Relaxed point defects in CdP2 (Pna21)

Each is one defect in a periodic cell, named by the atoms that it adds and removes. Nearby atoms may have rearranged, and its site needn't be the most stable one. Unless it was free, the lattice is the bulk crystal's, which may come from another functional.

Cd in place of one P atom (Cd17P31, charge -1), relaxed in r2SCAN+rVV10:
48
Lattice="0 10.8134 0 -9.9074 5.4067 0 0 5.4067 10.3447" pbc="T T T"
P -1.182 2.953 0.458
P -1.188 8.489 0.477
P -6.203 10.46 0.458
P -6.101 5.14 0.58
Cd -8.378 6.047 1.224
Cd -3.397 7.586 1.329
Cd -8.441 11.367 1.261
Cd -3.458 12.96 1.25
P -9.779 14.847 1.939
P -9.901 9.331 2.037
P -4.923 9.588 2.04
P -4.76 4.246 2.086
P -8.564 13.315 2.861
P -8.697 7.837 3.04
P -3.815 11.142 3.045
P -3.635 5.763 3.15
Cd -1.495 10.352 3.727
Cd -6.401 14.094 3.814
Cd -6.449 8.638 3.88
Cd -1.436 4.734 4.07
Cd -0.252 7.096 4.63
P -5.044 12.032 4.649
P -9.867 17.63 4.589
P -4.96 6.648 4.683
P -6.225 10.519 5.64
P -6.108 15.904 5.648
P -1.172 13.621 5.688
P -1.508 8.926 5.817
Cd -8.541 11.18 6.425
Cd -3.458 12.891 6.474
Cd -8.353 16.731 6.472
Cd -3.516 7.662 6.559
P -9.904 9.202 7.231
P -4.867 14.986 7.226
P -0.009 9.446 7.268
P -5.096 9.613 7.302
P -8.75 13.186 8.1
P -3.843 11.093 8.268
P -3.804 16.563 8.258
P -8.761 18.522 8.302
Cd -6.513 14.024 8.993
Cd -1.547 15.682 8.998
Cd -1.583 10.252 9.11
Cd -6.589 8.692 9.179
P -0.049 6.873 9.705
P -0.167 12.277 9.834
P -5.089 17.437 9.826
P -5.003 12.064 9.856

Cd in place of one P atom (Cd17P31, charge -3), relaxed in r2SCAN+rVV10:
48
Lattice="0 10.8134 0 -9.9074 5.4067 0 0 5.4067 10.3447" pbc="T T T"
P -1.165 2.961 0.538
P -6.138 5.123 0.476
P -1.151 8.515 0.458
P -6.15 10.456 0.498
Cd -8.357 6.032 1.226
Cd -3.461 12.958 1.294
Cd -3.291 7.515 1.443
Cd -8.383 11.393 1.385
P -9.752 14.845 1.931
P -4.978 4.129 2.055
P -9.849 9.316 2.092
P -4.863 9.546 2.075
P -3.736 5.587 3.098
P -8.653 7.796 3.072
P -3.76 11.106 3.077
P -8.798 13.237 3.057
Cd -1.455 10.217 3.78
Cd -6.555 13.971 3.847
Cd -6.435 8.679 3.948
Cd -1.471 4.744 4.056
P -4.994 6.573 4.637
P -9.837 17.588 4.613
Cd -0.78 7.208 4.69
P -5.02 12.006 4.661
P -6.101 15.84 5.639
P -6.219 10.545 5.726
P -1.115 13.63 5.686
P -1.457 9.176 6.128
Cd -8.656 11.408 6.116
Cd -3.385 7.532 6.445
Cd -3.394 12.852 6.462
Cd -8.26 16.786 6.515
P -9.785 9.256 7.172
P -4.841 14.94 7.223
P -4.967 9.552 7.261
P -9.693 14.917 7.471
P -8.659 13.156 8.177
P -3.759 16.514 8.236
P -3.76 11.059 8.273
P -8.715 18.564 8.308
Cd -1.453 15.691 8.946
Cd -6.44 14.007 9.046
Cd -6.503 8.667 9.087
Cd -1.504 10.279 9.199
P -0.028 6.898 9.745
P -5.024 17.407 9.819
P -4.911 12.039 9.873
P -0.075 12.297 9.879

Cd in place of one P atom (Cd17P31, charge +2, atomic moments summing to 0.5 μB), relaxed in r2SCAN+rVV10:
48
Lattice="0 10.8134 0 -9.9074 5.4067 0 0 5.4067 10.3447" pbc="T T T"
P -1.218 2.993 0.523
P -1.183 8.455 0.458
P -6.156 10.45 0.504
P -6.115 5.108 0.583
Cd -8.465 11.222 1.078
Cd -8.37 6.048 1.311
Cd -3.437 7.666 1.299
Cd -3.45 12.925 1.323
P -9.825 14.736 2.017
P -4.746 4.271 2.09
P -9.877 9.327 2.083
P -4.949 9.579 2.114
P -8.237 13.366 2.428
P -3.724 5.867 3.131
P -8.753 7.791 3.128
P -3.769 11.102 3.108
Cd -1.727 4.567 3.852
Cd -6.505 8.632 3.91
Cd -6.315 14.114 3.904
Cd -1.57 10.183 4.009
Cd -9.504 12.655 4.412
P -5.03 6.667 4.721
P -4.977 12.045 4.681
P -0.097 12.243 4.653
P -6.142 10.502 5.649
P -1.191 13.772 5.714
P -6.164 15.916 5.693
P -1.297 8.353 5.819
Cd -3.457 12.974 6.538
Cd -8.415 16.762 6.482
Cd -3.543 7.592 6.579
Cd -8.252 11.258 6.762
P -9.865 9.331 7.238
P -9.877 14.734 7.242
P -5.001 9.616 7.305
P -4.924 14.993 7.268
P -3.812 11.13 8.288
P -8.754 13.226 8.307
P -3.822 16.539 8.296
P -8.748 18.589 8.271
Cd -1.558 15.698 9.01
Cd -1.579 10.215 9.072
Cd -6.479 14.036 9.076
Cd -6.526 8.643 9.171
P -0.172 12.279 9.747
P -0.1 6.867 9.842
P -5.009 12.047 9.874
P -5.053 17.429 9.88

Cd in place of one P atom (Cd17P31, charge -2, atomic moments summing to 0.4 μB), relaxed in r2SCAN+rVV10:
48
Lattice="0 10.8134 0 -9.9074 5.4067 0 0 5.4067 10.3447" pbc="T T T"
P -1.167 2.953 0.519
P -6.124 5.126 0.523
P -1.16 8.491 0.489
P -6.172 10.457 0.486
Cd -8.363 6.028 1.239
Cd -8.4 11.389 1.348
Cd -3.455 12.957 1.28
Cd -3.353 7.538 1.358
P -9.751 14.828 1.958
P -4.873 4.186 2.066
P -9.855 9.314 2.075
P -4.881 9.561 2.055
P -8.693 13.255 3.016
P -3.673 5.668 3.111
P -8.655 7.808 3.068
P -3.776 11.114 3.065
Cd -1.453 10.301 3.747
Cd -6.47 14.03 3.831
Cd -6.415 8.639 3.918
Cd -1.449 4.737 4.049
P -9.835 17.61 4.617
P -4.936 6.609 4.669
Cd -0.541 7.137 4.734
P -5.018 12.011 4.661
P -6.078 15.875 5.649
P -6.208 10.519 5.684
P -1.133 13.631 5.688
P -1.499 9.097 5.993
Cd -8.571 11.29 6.293
Cd -3.427 7.587 6.535
Cd -3.406 12.853 6.473
Cd -8.288 16.748 6.503
P -9.838 9.227 7.213
P -4.835 14.956 7.229
P -5.027 9.57 7.29
P -9.795 14.88 7.383
P -8.697 13.161 8.153
P -3.793 11.06 8.274
P -3.764 16.524 8.265
P -8.735 18.534 8.312
Cd -6.472 14.022 9.019
Cd -1.482 15.679 8.997
Cd -6.547 8.673 9.135
Cd -1.531 10.258 9.172
P -0.029 6.886 9.745
P -5.048 17.416 9.828
P -4.959 12.043 9.852
P -0.112 12.28 9.872

P in place of one Cd atom (Cd15P33, charge +1), loosely relaxed in r2SCAN+rVV10:
48
Lattice="0 10.8134 0 -9.9074 5.4067 0 0 5.4067 10.3447" pbc="T T T"
P -1.208 8.496 0.443
P -5.995 5.268 0.521
P -6.165 10.505 0.49
P -1.253 3.028 0.564
Cd -3.425 7.595 1.323
Cd -8.357 11.478 1.304
P -8.783 5.89 1.367
Cd -3.473 12.919 1.371
P -4.78 4.223 2.024
P -9.774 9.281 2.001
P -0.214 9.491 2.124
P -4.944 9.567 2.061
P -8.846 7.566 2.966
P -8.722 13.423 3.011
P -3.674 5.747 3.097
P -3.838 11.092 3.125
Cd -6.508 8.507 3.809
Cd -6.409 14.162 3.805
Cd -1.41 4.91 3.853
Cd -1.726 10.204 4.162
P -5.135 12.022 4.628
P -9.88 12.386 4.581
P -4.953 6.629 4.653
P -0.13 12.178 4.698
P -6.199 10.426 5.634
P -1.181 13.83 5.609
P -6.12 15.93 5.666
P -1.08 8.365 5.821
Cd -3.48 13.007 6.359
Cd -3.425 7.575 6.477
Cd -8.383 11.354 6.465
Cd -8.349 16.778 6.54
P -9.845 9.325 7.183
P -4.895 9.564 7.215
P -4.888 15.013 7.243
P -9.674 14.61 7.384
P -3.64 11.103 8.08
P -3.79 16.576 8.265
P -8.696 18.646 8.277
P -8.621 13.027 8.432
Cd -1.457 10.251 9.027
Cd -1.557 15.657 8.954
Cd -6.342 13.974 9.116
Cd -6.459 8.799 9.155
P -4.775 12.018 9.736
P -0.063 12.34 9.834
P -5.031 17.474 9.852
P -0.115 6.794 10.054

P in place of one Cd atom (Cd15P33, charge -1), loosely relaxed in r2SCAN+rVV10:
48
Lattice="0 10.8134 0 -9.9074 5.4067 0 0 5.4067 10.3447" pbc="T T T"
P -1.344 3.173 0.516
P -1.145 8.384 0.53
P -6.119 10.492 0.534
P -6.094 5.02 0.704
P -8.249 6.912 1.022
Cd -3.399 7.488 1.306
Cd -8.358 11.401 1.281
Cd -3.41 12.864 1.41
P -9.665 14.755 1.931
P -0.117 4.136 2.019
P -4.881 9.517 2.08
P -4.77 4.085 2.157
P -8.811 7.931 2.808
P -3.738 11.006 3.135
P -8.708 13.183 3.085
P -3.775 5.719 3.171
Cd -1.387 10.194 3.736
Cd -6.522 8.582 3.839
Cd -6.45 14.009 3.888
Cd -1.56 4.904 3.983
P -0.053 12.291 4.517
P -5.096 6.577 4.704
P -0.046 6.872 4.658
P -5.016 11.948 4.664
P -1.205 8.405 5.632
P -1.168 13.784 5.635
P -6.178 10.427 5.671
P -6.168 15.824 5.738
Cd -8.417 16.78 6.417
Cd -3.465 7.532 6.473
Cd -8.401 11.352 6.485
Cd -3.464 12.969 6.456
P -9.844 9.309 7.216
P -9.865 14.725 7.196
P -4.939 9.523 7.271
P -4.923 14.929 7.346
P -3.799 11.098 8.205
P -8.757 13.2 8.246
P -8.696 18.598 8.239
P -3.74 16.492 8.286
Cd -1.533 10.333 8.956
Cd -1.441 15.682 9.142
Cd -6.49 8.683 9.211
Cd -6.512 13.893 9.298
P -0.045 12.269 9.785
P -4.967 11.876 9.908
P -4.97 17.427 9.875
P -0.061 7.039 9.994

P in place of one Cd atom (Cd15P33, charge -3), loosely relaxed in r2SCAN+rVV10:
48
Lattice="0 10.8134 0 -9.9074 5.4067 0 0 5.4067 10.3447" pbc="T T T"
P -1.236 3.127 0.505
P -8.054 6.973 0.493
P -1.157 8.419 0.566
P -6.098 10.588 0.598
P -6.159 5.146 0.796
Cd -8.434 11.306 1.321
Cd -3.38 7.476 1.39
Cd -3.33 12.907 1.447
P -9.639 14.792 1.931
P -9.759 9.212 2.056
P -4.848 9.568 2.112
P -4.765 4.089 2.163
P -8.626 7.392 2.631
P -8.713 13.182 3.065
P -3.711 5.654 3.226
P -3.705 11.041 3.178
Cd -6.592 8.504 3.738
Cd -1.276 10.379 3.778
Cd -1.456 4.685 3.923
Cd -6.442 13.999 3.904
P -0.136 6.853 4.557
P -5.08 6.557 4.708
P -5.009 11.948 4.723
P -0.071 12.46 4.672
P -1.33 8.393 5.467
P -6.202 10.388 5.637
P -6.205 15.845 5.754
P -1.299 13.813 5.877
Cd -8.445 11.357 6.388
Cd -8.482 16.819 6.399
Cd -3.515 7.55 6.481
Cd -3.553 12.966 6.62
P -0.065 9.345 7.025
P -9.861 9.352 7.319
P -5.029 9.502 7.318
P -4.981 14.995 7.397
P -8.774 13.304 8.039
P -3.821 11.014 8.281
P -3.773 16.547 8.326
P -8.705 18.604 8.3
Cd -1.497 10.287 8.946
Cd -1.462 15.724 9.175
Cd -6.571 8.771 9.33
Cd -6.537 13.995 9.309
P -0.083 12.276 9.824
P -9.902 12.463 9.784
P -4.934 11.918 9.941
P -4.964 17.517 9.941

P in place of one Cd atom (Cd15P33, charge +2, atomic moments summing to 0.5 μB), relaxed in r2SCAN+rVV10:
48
Lattice="0 10.8134 0 -9.9074 5.4067 0 0 5.4067 10.3447" pbc="T T T"
P -1.173 8.522 0.44
P -5.997 5.051 0.477
P -6.157 10.514 0.503
P -1.23 3.023 0.57
P -8.696 5.954 1.325
Cd -3.397 7.623 1.343
Cd -8.351 11.487 1.289
Cd -3.457 12.922 1.371
P -9.744 9.293 1.99
P -4.827 4.218 2.098
P -0.1 9.524 2.074
P -4.932 9.579 2.071
P -8.803 7.597 2.969
P -8.686 13.409 3.005
P -3.682 5.758 3.097
P -3.832 11.109 3.129
Cd -1.407 4.896 3.839
Cd -6.481 8.521 3.833
Cd -6.426 14.123 3.91
Cd -1.676 10.238 4.087
P -9.902 12.399 4.549
P -4.952 6.622 4.674
P -5.095 12.016 4.667
P -0.105 12.192 4.674
P -6.204 10.435 5.641
P -1.189 13.817 5.6
P -6.114 15.927 5.701
P -1.109 8.392 5.769
Cd -8.404 11.368 6.435
Cd -3.464 12.985 6.431
Cd -3.416 7.585 6.482
Cd -8.364 16.755 6.523
P -9.85 9.325 7.162
P -4.917 9.572 7.222
P -4.878 15.004 7.27
P -9.738 14.642 7.355
P -3.753 11.119 8.199
P -3.774 16.578 8.267
P -8.738 18.618 8.252
P -8.645 13.07 8.382
Cd -1.542 15.662 8.942
Cd -6.471 8.627 9.035
Cd -1.51 10.256 9.04
Cd -6.406 14.029 9.115
P -4.902 12.035 9.847
P -0.078 12.33 9.831
P -5.003 17.46 9.862
P -0.094 6.814 10.012

P in place of one Cd atom (Cd15P33, charge -2, atomic moments summing to 0.5 μB), loosely relaxed in r2SCAN+rVV10:
48
Lattice="0 10.8134 0 -9.9074 5.4067 0 0 5.4067 10.3447" pbc="T T T"
P -1.288 3.143 0.514
P -8.103 6.949 0.595
P -1.148 8.413 0.561
P -6.112 10.552 0.566
P -6.163 5.133 0.771
Cd -8.405 11.346 1.311
Cd -3.382 7.489 1.364
Cd -3.38 12.91 1.434
P -9.651 14.783 1.944
P -9.83 9.307 2.036
P -4.861 9.556 2.095
P -4.784 4.109 2.163
P -8.676 7.56 2.695
P -8.709 13.184 3.08
P -3.719 5.68 3.203
P -3.729 11.041 3.161
Cd -6.549 8.524 3.776
Cd -1.345 10.293 3.765
Cd -1.477 4.753 3.919
Cd -6.448 14.015 3.908
P -0.106 6.864 4.597
P -0.045 12.344 4.623
P -5.055 6.572 4.711
P -5.028 11.948 4.704
P -1.271 8.405 5.553
P -6.204 10.394 5.648
P -1.239 13.776 5.758
P -6.167 15.85 5.752
Cd -8.44 11.337 6.418
Cd -8.433 16.798 6.43
Cd -3.487 7.555 6.495
Cd -3.517 12.963 6.55
P -0.014 9.344 7.107
P -9.87 9.322 7.272
P -5.003 9.515 7.306
P -4.945 14.973 7.378
P -8.766 13.245 8.118
P -3.828 11.057 8.261
P -3.761 16.535 8.32
P -8.71 18.601 8.283
Cd -1.523 10.308 8.965
Cd -1.462 15.694 9.159
Cd -6.556 8.757 9.29
Cd -6.526 13.964 9.285
P -0.041 7.04 9.845
P -0.074 12.274 9.818
P -4.952 11.925 9.937
P -4.979 17.493 9.914

P in place of one Cd atom (Cd31P65, charge +3), relaxed in r2SCAN+rVV10:
96
Lattice="-9.9074 0 10.3447 9.9074 0 10.3447 -9.9074 10.8134 0" pbc="T T T"
P -9.897 9.5 2.044
P -4.894 4.207 2.076
P -8.65 7.941 3.028
P -3.765 5.74 3.096
Cd -1.486 4.835 3.847
Cd -6.473 3.258 3.9
Cd -6.436 8.663 4.008
Cd -11.545 10.289 3.992
P -9.939 6.988 4.559
P -5.031 1.237 4.684
P -0.028 1.386 4.656
P -5.005 6.631 4.676
P -1.163 2.965 5.612
P -6.146 5.095 5.69
P -11.092 8.438 5.677
P -6.1 10.514 5.729
Cd 1.558 0.537 6.538
Cd -3.446 2.164 6.502
Cd -8.405 5.985 6.461
Cd -3.422 7.575 6.481
P 0.05 3.908 7.199
P -4.874 4.205 7.248
P -14.81 9.602 7.248
P -9.788 3.863 7.328
P -9.878 9.361 7.264
P -4.848 9.601 7.276
P -3.853 0.343 8.337
P 6.138 0.375 8.276
P -8.622 2.32 8.312
P 1.171 2.392 8.267
P -3.744 5.75 8.256
P -8.757 7.803 8.27
Cd -1.518 4.845 9.039
Cd -16.404 8.565 8.955
Cd -1.556 10.23 8.969
Cd -6.445 3.343 9.088
Cd 3.414 3.259 9.063
Cd -11.432 4.821 9.08
Cd -6.481 8.662 9.057
Cd -11.476 10.297 9.085
P 4.868 1.244 9.841
P -0.077 1.488 9.83
P -14.928 6.624 9.82
P -4.964 6.685 9.824
P -10.018 6.882 9.837
P -0.055 6.904 9.828
P -5.098 1.28 9.901
P -9.913 1.391 9.959
P -1.172 3.051 10.845
P -1.135 8.495 10.801
P -16.104 10.447 10.827
P -6.152 10.499 10.85
P -11.102 2.934 10.922
P 3.753 5.096 10.856
P -6.1 5.159 10.858
P -11.115 8.45 10.855
P -8.592 0.537 11.633
Cd 1.512 0.568 11.641
Cd -8.344 6.036 11.603
Cd -13.35 7.547 11.628
Cd -3.41 2.196 11.652
Cd 6.399 2.168 11.675
Cd 1.516 5.983 11.655
Cd -3.424 7.616 11.686
P -9.74 3.878 12.333
P 0.071 3.958 12.426
P -4.855 4.22 12.401
P -9.843 9.351 12.401
P -14.904 9.649 12.427
P -4.907 9.599 12.421
P -8.724 2.237 13.318
P -3.772 0.333 13.395
P 6.099 0.338 13.442
P 1.189 2.403 13.437
P -8.721 7.807 13.419
P -3.74 5.746 13.452
Cd -6.4 3.182 14.174
Cd -6.472 8.65 14.238
Cd -11.419 10.274 14.208
Cd -1.489 4.878 14.255
P -4.97 1.214 15.008
P -0.075 1.5 14.996
P -5.031 6.626 15.002
P -9.966 6.867 14.962
P -6.16 5.055 15.982
P -11.109 8.409 15.962
P -6.154 10.495 16.026
P -1.151 3.045 16.063
Cd 1.497 0.523 16.78
Cd -3.414 2.192 16.814
Cd -8.405 5.922 16.782
Cd -3.447 7.549 16.824
P -9.866 9.321 17.532
P -4.921 4.159 17.575
P -3.781 5.693 18.597
P -8.759 7.769 18.56

One Cd vacancy (Cd31P64, charge -2), loosely relaxed in r2SCAN+rVV10:
95
Lattice="-9.9074 0 10.3447 9.9074 0 10.3447 -9.9074 10.8134 0" pbc="T T T"
P -9.694 9.406 1.947
P -4.868 4.181 2.07
P -3.763 5.732 3.096
P -8.738 7.815 3.074
Cd -6.484 8.671 3.847
Cd -11.291 10.288 3.765
Cd -6.448 3.24 3.891
Cd -1.507 4.846 3.882
P -0.037 1.512 4.626
P -4.998 1.21 4.661
P -5.031 6.635 4.656
P -9.977 6.892 4.653
P -11.112 8.448 5.638
P -1.18 3.026 5.684
P -6.146 5.085 5.686
P -6.139 10.491 5.682
Cd 1.499 0.548 6.436
Cd -3.421 2.148 6.491
Cd -8.418 5.931 6.47
Cd -3.444 7.56 6.482
P -9.858 9.335 7.227
P -9.856 3.909 7.256
P 0.061 3.941 7.255
P -4.899 4.169 7.251
P -14.83 9.577 7.292
P -4.887 9.59 7.253
P -3.781 0.315 8.273
P 6.153 0.309 8.278
P -8.75 2.36 8.315
P 1.192 2.388 8.26
P -3.779 5.712 8.267
P -8.73 7.793 8.256
Cd -11.435 10.26 9.048
Cd -6.483 3.205 9.076
Cd 3.445 3.256 9.071
Cd -11.442 4.818 9.084
Cd -1.517 4.869 9.077
Cd -6.47 8.649 9.062
Cd -1.456 10.351 9.129
Cd -16.448 8.816 9.22
P 4.892 1.228 9.836
P -0.061 1.473 9.824
P -5.027 6.622 9.84
P -14.97 6.667 9.827
P -9.977 6.875 9.822
P -0.076 6.891 9.836
P -5.03 1.215 9.859
P -9.827 1.415 9.975
P -11.053 2.973 10.832
P -11.1 8.418 10.843
P -1.192 3.008 10.852
P -6.15 5.078 10.861
P 3.77 5.096 10.863
P -1.177 8.445 10.873
P -6.141 10.495 10.856
P -16.198 10.67 10.986
Cd -3.414 7.559 11.642
Cd 1.51 0.542 11.652
Cd 6.518 2.144 11.651
Cd -3.463 2.155 11.653
Cd -8.429 5.895 11.66
Cd 1.513 5.973 11.66
Cd -13.383 7.599 11.655
P -9.845 3.888 12.45
P 0.061 3.926 12.416
P -4.902 4.179 12.435
P -9.855 9.331 12.418
P -14.834 9.62 12.376
P -4.881 9.586 12.417
P -8.71 2.273 13.334
P -3.784 0.31 13.443
P 6.168 0.294 13.443
P 1.189 2.388 13.445
P -3.776 5.724 13.439
P -8.721 7.787 13.435
Cd -6.564 3.24 14.208
Cd -1.519 4.868 14.244
Cd -6.467 8.662 14.239
Cd -11.444 10.264 14.239
P -5.032 1.235 15.004
P -0.06 1.467 15.01
P -5.025 6.63 15.009
P -9.968 6.885 15.01
P -1.192 3.013 16.02
P -6.141 5.076 16.025
P -11.092 8.429 16.03
P -6.138 10.493 16.04
Cd -3.45 2.149 16.825
Cd -8.378 5.969 16.842
Cd -3.448 7.595 16.829
Cd 1.521 0.56 16.859
P -4.88 4.195 17.599
P -9.853 9.342 17.604
P -3.779 5.75 18.627
P -8.716 7.808 18.629
